Relaxed point defects in SbTi3Ni12 (Im-3m)

Each is one defect in a periodic cell, named by the atoms that it adds and removes. Nearby atoms may have rearranged, and its site needn't be the most stable one. Unless it was free, the lattice is the bulk crystal's, which may come from another functional.

One interstitial C atom (CNi48Sb4Ti12), relaxed in r2SCAN with the lattice free:
65
Lattice="-7.2369 -7.2369 -0.0092 0.0092 7.2369 7.2369 -7.2369 -0.0092 -7.2369" pbc="T T T"
Ni -12.65 -5.424 -7.241
Ti -10.876 -3.651 -7.235
Ni -9.091 -1.866 -7.229
Sb -7.25 -0.025 -7.232
Ni -9.094 -0.031 -5.399
Ni -5.413 -0.025 -5.394
Ni -7.25 1.812 -5.394
Sb -10.871 -3.645 -3.624
Ti -7.283 -3.599 -3.578
Ni -9.03 -1.805 -3.628
Ni -5.474 -1.794 -3.616
Ti -10.824 -0.058 -3.578
Ti -7.245 -0.019 -3.621
Ti -3.639 -0.019 -3.621
Ni -9.019 1.751 -3.616
Ni -5.471 1.754 -3.615
Ti -7.244 3.586 -3.621
Ni -7.255 -1.873 -1.852
Ni -9.098 -0.029 -1.852
Ni -9.03 -3.648 -1.784
Ni -5.474 -3.636 -1.773
Ni -10.874 -1.805 -1.784
Ni -3.629 -1.788 -1.767
Ni -12.645 -0.031 -1.848
Ni -5.41 -0.025 -1.846
Ni -1.854 -0.013 -1.836
Ni -10.862 1.751 -1.773
Ni -7.25 1.815 -1.846
Ni -3.627 1.759 -1.772
Ni -9.013 3.596 -1.767
Ni -5.466 3.598 -1.772
Ni -7.238 5.371 -1.836
Ni -5.432 1.793 -0.055
Ti -10.824 -3.599 -0.037
Ti -7.245 -3.642 0.001
Ni -9.098 -1.873 -0.008
Ni -5.41 -1.867 -0.004
Sb -7.283 -0.058 -0.037
Ti -3.6 -0.062 -0.041
Ti -10.868 -0.019 0.001
Ni -9.092 1.815 -0.004
Ni -1.857 1.817 -0.001
Ti -7.287 3.625 -0.041
Ni -5.408 5.368 -0.001
Ni -9.019 -3.636 1.772
Ni -5.471 -3.636 1.775
Ni -7.25 -1.867 1.836
Ni -10.862 -1.794 1.772
Ni -3.627 -1.792 1.78
Ni -5.432 -0.076 1.814
Ni -9.092 -0.025 1.836
Ni -10.861 1.754 1.775
Ni -7.302 1.793 1.814
C -5.437 1.788 1.809
Ni -3.573 1.783 1.804
Ni -9.018 3.598 1.78
Ni -5.443 3.652 1.804
Ni -7.247 5.368 1.838
Ni -9.013 -1.788 3.617
Ni -5.466 -1.792 3.619
Ti -7.287 -0.062 3.646
Ni -9.018 1.759 3.619
Ni -5.443 1.783 3.673
Sb -3.592 3.634 3.654
Ni -7.247 1.817 5.389
